Relaxed surfaces of IrRh2S4 (C2/m)

Miller indices refer to the conventional cell with roughly a = 10.4 Å, b = 10.8 Å, c = 6.2 Å, beta = 108.5°. A slab's termination, or an adsorbate's site, needn't be the most stable one. Unless it was free, the lattice is the bulk crystal's, which may come from another functional.

A (100) slab (6 Ir, 12 Rh and 24 S atoms), relaxed in r2SCAN+rVV10:
42
Lattice="6.2492 0 0 0 10.8046 0 0 0 22.2295" pbc="T T F"
S 5.72 2.208 7.122
S 5.72 8.597 7.122
Rh 1.621 1.617 7.433
S 2.611 3.682 7.38
S 5.747 5.402 7.384
S 2.611 7.123 7.38
Rh 1.621 9.187 7.433
Rh 5.493 0 7.678
S 3.149 0 7.786
Ir 4.664 3.639 8.622
Ir 4.664 7.165 8.622
Ir 1.533 5.402 8.677
S 6.214 0 9.716
S 3.631 5.402 9.778
S 0.421 3.685 9.863
S 0.421 7.12 9.863
Rh 3.964 0 10.118
Rh 1.487 1.59 10.068
S 3.641 2.268 10.114
S 3.641 8.537 10.114
Rh 1.487 9.214 10.068
S 4.188 3.135 12.115
Rh 3.866 5.402 12.112
S 4.188 7.67 12.115
Rh 0.094 3.812 12.162
Rh 0.094 6.992 12.162
S 1.159 1.718 12.367
S 1.159 9.087 12.367
S 4.199 0 12.451
S 1.616 5.402 12.513
Ir 0.047 0 13.552
Ir 3.166 1.763 13.607
Ir 3.166 9.042 13.607
S 4.681 5.402 14.443
Rh 2.336 5.402 14.551
S 2.082 0 14.845
S 5.218 1.721 14.849
Rh 6.209 3.785 14.796
Rh 6.209 7.019 14.796
S 5.218 9.084 14.849
S 2.11 3.195 15.107
S 2.11 7.61 15.107

A (100) slab with H added as an adsorbate (1 H, 6 Ir, 12 Rh and 24 S atoms), relaxed in r2SCAN+rVV10 with the first 21 atoms held:
43
Lattice="6.2492 0 0 0 10.8046 0 0 0 22.2295" pbc="T T F"
S 5.72 2.208 5.872
S 5.72 8.597 5.872
S 2.611 3.682 6.13
S 5.747 5.402 6.134
S 2.611 7.123 6.13
Rh 1.621 1.617 6.183
Rh 1.621 9.187 6.183
Rh 5.493 0 6.428
S 3.149 0 6.536
Ir 4.664 3.639 7.372
Ir 1.533 5.402 7.427
Ir 4.664 7.165 7.372
S 6.214 0 8.466
S 3.631 5.402 8.528
S 0.421 3.685 8.613
S 0.421 7.12 8.613
Rh 1.487 1.59 8.818
Rh 1.487 9.214 8.818
Rh 3.964 0 8.868
S 3.641 2.268 8.864
S 3.641 8.537 8.864
S 4.179 3.134 10.861
Rh 0.092 3.818 10.919
Rh 3.86 5.4 10.865
Rh 0.088 6.991 10.919
S 4.186 7.667 10.868
S 1.166 1.718 11.116
S 1.152 9.083 11.116
S 4.199 10.794 11.19
S 1.615 5.4 11.286
Ir 3.143 1.747 12.346
Ir 0.056 10.786 12.286
Ir 3.162 9.035 12.351
S 4.697 5.416 13.203
Rh 2.361 5.399 13.32
S 5.239 1.765 13.518
Rh 0.032 3.859 13.573
Rh 6.207 7.033 13.553
S 5.207 9.099 13.629
S 2.079 10.794 13.591
S 2.113 7.594 13.83
S 2.169 3.191 13.909
H 5.003 1.263 14.756

A (100) slab with H added as an adsorbate (1 H, 6 Ir, 12 Rh and 24 S atoms), relaxed in r2SCAN+rVV10 with the first 21 atoms held:
43
Lattice="6.2492 0 0 0 10.8046 0 0 0 22.2295" pbc="T T F"
S 5.72 2.208 5.872
S 5.72 8.597 5.872
S 2.611 3.682 6.13
S 5.747 5.402 6.134
S 2.611 7.123 6.13
Rh 1.621 1.617 6.183
Rh 1.621 9.187 6.183
Rh 5.493 0 6.428
S 3.149 0 6.536
Ir 4.664 3.639 7.372
Ir 1.533 5.402 7.427
Ir 4.664 7.165 7.372
S 6.214 0 8.466
S 3.631 5.402 8.528
S 0.421 3.685 8.613
S 0.421 7.12 8.613
Rh 1.487 1.59 8.818
Rh 1.487 9.214 8.818
Rh 3.964 0 8.868
S 3.641 2.268 8.864
S 3.641 8.537 8.864
Rh 3.899 5.402 10.807
S 4.201 3.142 10.859
Rh 0.115 3.836 10.923
Rh 0.115 6.968 10.923
S 4.201 7.662 10.859
S 1.151 1.724 11.121
S 1.151 9.081 11.121
S 4.185 0 11.206
S 1.675 5.402 11.346
Ir 0.043 0 12.304
Ir 3.149 1.78 12.358
Ir 3.149 9.025 12.358
S 4.472 5.402 13.15
Rh 2.168 5.402 13.517
S 2.074 0 13.583
S 5.212 1.751 13.574
Rh 6.181 3.828 13.556
Rh 6.181 6.977 13.556
S 5.212 9.053 13.574
S 2.098 3.136 13.935
S 2.098 7.668 13.935
H 0.536 5.402 14.237

A (100) slab with S added as an adsorbate (6 Ir, 12 Rh and 25 S atoms), relaxed in r2SCAN+rVV10 with the first 21 atoms held:
43
Lattice="6.2492 0 0 0 10.8046 0 0 0 22.2295" pbc="T T F"
S 5.72 2.208 5.872
S 5.72 8.597 5.872
S 2.611 3.682 6.13
S 5.747 5.402 6.134
S 2.611 7.123 6.13
Rh 1.621 1.617 6.183
Rh 1.621 9.187 6.183
Rh 5.493 0 6.428
S 3.149 0 6.536
Ir 4.664 3.639 7.372
Ir 1.533 5.402 7.427
Ir 4.664 7.165 7.372
S 6.214 0 8.466
S 3.631 5.402 8.528
S 0.421 3.685 8.613
S 0.421 7.12 8.613
Rh 1.487 1.59 8.818
Rh 1.487 9.214 8.818
Rh 3.964 0 8.868
S 3.641 2.268 8.864
S 3.641 8.537 8.864
S 4.175 3.139 10.856
Rh 0.084 3.829 10.933
Rh 3.822 5.402 10.898
Rh 0.084 6.975 10.933
S 4.176 7.665 10.856
S 1.162 1.73 11.106
S 1.162 9.075 11.106
S 4.219 0 11.183
S 1.605 5.402 11.312
Ir 0.084 0 12.298
Ir 3.162 1.756 12.33
Ir 3.162 9.049 12.33
S 4.581 5.402 13.207
S 5.238 1.737 13.523
Rh 2.286 5.402 13.457
S 5.239 9.067 13.524
S 2.097 0 13.586
Rh 6.222 3.757 13.622
Rh 6.222 7.047 13.622
S 2.179 3.1 13.912
S 2.179 7.703 13.912
S 0.678 5.402 15.09

A (100) slab (6 Ir, 12 Rh and 24 S atoms), relaxed in HSE06+D4 with the first 21 atoms held:
42
Lattice="6.2492 0 0 0 10.8046 0 0 0 22.2295" pbc="T T F"
S 5.72 2.208 5.872
S 5.72 8.597 5.872
S 2.611 3.682 6.13
S 5.747 5.402 6.134
S 2.611 7.123 6.13
Rh 1.621 1.617 6.183
Rh 1.621 9.187 6.183
Rh 5.493 0 6.428
S 3.149 0 6.536
Ir 4.664 3.639 7.372
Ir 1.533 5.402 7.427
Ir 4.664 7.165 7.372
S 6.214 0 8.466
S 3.631 5.402 8.528
S 0.421 3.685 8.613
S 0.421 7.12 8.613
Rh 1.487 1.59 8.818
Rh 1.487 9.214 8.818
Rh 3.964 0 8.868
S 3.641 2.268 8.864
S 3.641 8.537 8.864
S 4.175 3.122 10.793
Rh 3.87 5.402 10.819
S 4.175 7.682 10.793
Rh 0.073 3.816 10.892
Rh 0.073 6.989 10.892
S 1.118 1.727 11.067
S 1.118 9.078 11.067
S 4.185 0 11.156
S 1.629 5.402 11.241
Ir 0.012 0 12.217
Ir 3.115 1.754 12.27
Ir 3.115 9.051 12.27
S 4.736 5.402 13.035
Rh 2.429 5.402 13.262
S 2.042 0 13.484
S 5.177 1.701 13.532
Rh 6.183 3.763 13.507
Rh 6.183 7.042 13.507
S 5.177 9.104 13.532
S 2.061 3.21 13.669
S 2.061 7.595 13.669

A (100) slab with H added as an adsorbate (1 H, 6 Ir, 12 Rh and 24 S atoms), relaxed in HSE06+D4 with the first 21 atoms held:
43
Lattice="6.2492 0 0 0 10.8046 0 0 0 22.2295" pbc="T T F"
S 5.72 2.208 5.872
S 5.72 8.597 5.872
S 2.611 3.682 6.13
S 5.747 5.402 6.134
S 2.611 7.123 6.13
Rh 1.621 1.617 6.183
Rh 1.621 9.187 6.183
Rh 5.493 0 6.428
S 3.149 0 6.536
Ir 4.664 3.639 7.372
Ir 1.533 5.402 7.427
Ir 4.664 7.165 7.372
S 6.214 0 8.466
S 3.631 5.402 8.528
S 0.421 3.685 8.613
S 0.421 7.12 8.613
Rh 1.487 1.59 8.818
Rh 1.487 9.214 8.818
Rh 3.964 0 8.868
S 3.641 2.268 8.864
S 3.641 8.537 8.864
S 4.165 3.128 10.794
Rh 3.848 5.401 10.827
S 4.166 7.676 10.801
Rh 0.071 3.822 10.885
Rh 0.06 6.988 10.886
S 1.149 1.733 11.075
S 1.126 9.068 11.073
S 4.194 10.793 11.145
S 1.603 5.404 11.232
Ir 0.04 10.789 12.219
Ir 3.131 1.734 12.272
Ir 3.136 9.051 12.27
S 4.705 5.412 13.066
Rh 2.362 5.394 13.233
S 5.225 1.764 13.416
Rh 0.013 3.856 13.501
Rh 6.174 7.026 13.488
S 5.187 9.1 13.527
S 2.064 10.795 13.491
S 2.077 7.581 13.687
S 2.149 3.193 13.793
H 5.006 1.293 14.662

A (100) slab with S added as an adsorbate (6 Ir, 12 Rh and 25 S atoms), relaxed in HSE06+D4 with the first 21 atoms held:
43
Lattice="6.2492 0 0 0 10.8046 0 0 0 22.2295" pbc="T T F"
S 5.72 2.208 5.872
S 5.72 8.597 5.872
S 2.611 3.682 6.13
S 5.747 5.402 6.134
S 2.611 7.123 6.13
Rh 1.621 1.617 6.183
Rh 1.621 9.187 6.183
Rh 5.493 0 6.428
S 3.149 0 6.536
Ir 4.664 3.639 7.372
Ir 1.533 5.402 7.427
Ir 4.664 7.165 7.372
S 6.214 0 8.466
S 3.631 5.402 8.528
S 0.421 3.685 8.613
S 0.421 7.12 8.613
Rh 1.487 1.59 8.818
Rh 1.487 9.214 8.818
Rh 3.964 0 8.868
S 3.641 2.268 8.864
S 3.641 8.537 8.864
S 4.154 3.134 10.786
S 4.154 7.67 10.786
Rh 0.061 3.835 10.887
Rh 3.805 5.402 10.856
Rh 0.061 6.969 10.887
S 4.209 0 11.144
S 1.147 1.739 11.065
S 1.147 9.065 11.065
S 1.591 5.402 11.224
Ir 0.074 0 12.234
Ir 3.146 1.753 12.263
Ir 3.147 9.052 12.262
S 4.556 5.402 13.125
Rh 2.269 5.402 13.337
S 5.238 1.767 13.398
S 5.239 9.037 13.399
S 2.088 0 13.493
Rh 6.209 3.77 13.551
Rh 6.209 7.034 13.551
S 2.152 3.116 13.81
S 2.153 7.688 13.81
S 0.705 5.402 14.968
